Relaxed crystal structures

Bi2MoO6 (Pca21), relaxed in PBEsol:
{"group": "Pca2_1", "cell": {"a": 5.505, "b": 16.252, "c": 5.497}, "sites": [["Bi", "4a", 0.523, 0.4223, 0.973], ["Bi", "4a", 0.4779, 0.0776, 0.9922], ["Mo", "4a", 0.0073, 0.2494, -0.0003], ["O", "4a", 0.0745, 0.1426, 0.0969], ["O", "4a", 0.2591, 0.9981, 0.2706], ["O", "4a", 0.2408, 0.4982, 0.2512], ["O", "4a", 0.6961, 0.2272, 0.2594], ["O", "4a", 0.2197, 0.272, 0.3412], ["O", "4a", 0.5844, 0.3557, 0.5775]]}

MoSb2O6 (Fmm2), relaxed in r2SCAN+U:
{"group": "Fmm2", "cell": {"a": 5.556, "b": 15.793, "c": 5.941}, "sites": [["Mo", "4a", 0, 0, 0], ["Sb", "8c", 0, 0.1749, 0.3891], ["O", "8b", 0.25, 0.25, 0.2573], ["O", "8c", 0, 0.1137, 0.0838], ["O", "8d", 0.2448, 0, 0.8159]]}

Zn3MoO6 (R3), relaxed in r2SCAN+U:
{"group": "R3", "cell": {"a": 5.182, "c": 13.901}, "sites": [["Mo", "3a", 0, 0, 0], ["Zn", "3a", 0, 0, 0.2554], ["Zn", "3a", 0, 0, 0.5083], ["Zn", "3a", 0, 0, 0.7889], ["O", "9b", 0.0203, 0.3213, 0.0595], ["O", "9b", 0.6283, 0.9517, 0.5636]]}

WMo7O24 (R3), relaxed in r2SCAN+U:
{"group": "R3", "cell": {"a": 10.526, "c": 13.423}, "sites": [["W", "3a", 0, 0, 0.0183], ["Mo", "9b", 0.5, -0.0006, 0.0249], ["Mo", "3a", 0, 0, 0.5252], ["Mo", "9b", 0.5034, 0.0041, 0.5227], ["O", "9b", 0.9478, 0.8316, 0.0819], ["O", "9b", 0.4546, 0.8329, 0.0836], ["O", "9b", 0.9546, 0.3352, 0.085], ["O", "9b", 0.452, 0.3321, 0.0819], ["O", "9b", 0.1664, 0.045, 0.584], ["O", "9b", 0.6698, 0.0501, 0.5812], ["O", "9b", 0.1662, 0.5511, 0.5822], ["O", "9b", 0.6654, 0.546, 0.5847]]}

WMo7O24 (P1), relaxed in r2SCAN+U:
{"group": "P1", "cell": {"a": 7.267, "b": 7.553, "c": 10.542, "alpha": 89.99, "beta": 132.51, "gamma": 90.09}, "sites": [["W", "1a", 0.036, 0.0277, 0.287], ["Mo", "1a", 0.9688, 0.526, 0.2093], ["Mo", "1a", 0.968, 0.9706, 0.7086], ["Mo", "1a", 0.0304, 0.4708, 0.7917], ["Mo", "1a", 0.4506, 0.5366, 0.713], ["Mo", "1a", 0.5465, 0.0364, 0.7855], ["Mo", "1a", 0.5484, 0.4619, 0.2875], ["Mo", "1a", 0.4625, 0.9598, 0.2145], ["O", "1a", 0.0088, 0.2404, 0.7929], ["O", "1a", 0.9891, 0.7402, 0.7069], ["O", "1a", 0.993, 0.7591, 0.2134], ["O", "1a", 0.0041, 0.2607, 0.2874], ["O", "1a", 0.2143, 0.0346, 0.2138], ["O", "1a", 0.7906, 0.5353, 0.2928], ["O", "1a", 0.7875, 0.9635, 0.7884], ["O", "1a", 0.2079, 0.4634, 0.7088], ["O", "1a", 0.2164, 0.036, 0.7165], ["O", "1a", 0.7858, 0.5355, 0.788], ["O", "1a", 0.7801, 0.9644, 0.2825], ["O", "1a", 0.2105, 0.4661, 0.2104], ["O", "1a", 0.2872, 0.5459, 0.4963], ["O", "1a", 0.7174, 0.0439, 0.0051], ["O", "1a", 0.7107, 0.4489, 0.5041], ["O", "1a", 0.2829, 0.9487, 0.9957], ["O", "1a", 0.2928, 0.5196, 0.0025], ["O", "1a", 0.7085, 0.0193, 0.4973], ["O", "1a", 0.7047, 0.4836, 0.9977], ["O", "1a", 0.2908, 0.9849, 0.5047], ["O", "1a", 0.4781, 0.7398, 0.2726], ["O", "1a", 0.5179, 0.2409, 0.2265], ["O", "1a", 0.5253, 0.2592, 0.7323], ["O", "1a", 0.475, 0.7586, 0.7702]]}

WMo7O24 (Cm), relaxed in r2SCAN+U:
{"group": "Cm", "cell": {"a": 10.365, "b": 10.67, "c": 7.744, "beta": 90.06}, "sites": [["W", "2a", 0.9991, 0, 0.0395], ["Mo", "2a", 0.4931, 0, 0.0438], ["Mo", "4b", 0.246, 0.2532, 0.956], ["Mo", "2a", 0.0188, 0, 0.5419], ["Mo", "2a", 0.5171, 0, 0.5434], ["Mo", "4b", 0.2676, 0.2505, 0.4551], ["O", "2a", 0.0466, 0, 0.2559], ["O", "2a", 0.5492, 0, 0.2536], ["O", "4b", 0.2981, 0.2492, 0.745], ["O", "2a", 0.4615, 0, 0.7532], ["O", "2a", 0.9666, 0, 0.7548], ["O", "4b", 0.2129, 0.252, 0.245], ["O", "4b", 0.378, 0.1229, 0.4549], ["O", "4b", 0.878, 0.1224, 0.4585], ["O", "4b", 0.1288, 0.1274, 0.5418], ["O", "4b", 0.6277, 0.1274, 0.5434], ["O", "4b", 0.1343, 0.123, 0.9602], ["O", "4b", 0.6326, 0.1225, 0.9538], ["O", "4b", 0.3834, 0.1274, 0.0436], ["O", "4b", 0.8831, 0.1274, 0.0389]]}

MoO3 (Ima2), relaxed in r2SCAN+U:
{"group": "Ima2", "cell": {"a": 7.262, "b": 5.439, "c": 5.597}, "sites": [["Mo", "4a", 0, 0, 0.056], ["O", "4b", 0.25, 0.0625, -0.0187], ["O", "8c", 0.9655, 0.2436, 0.2495]]}
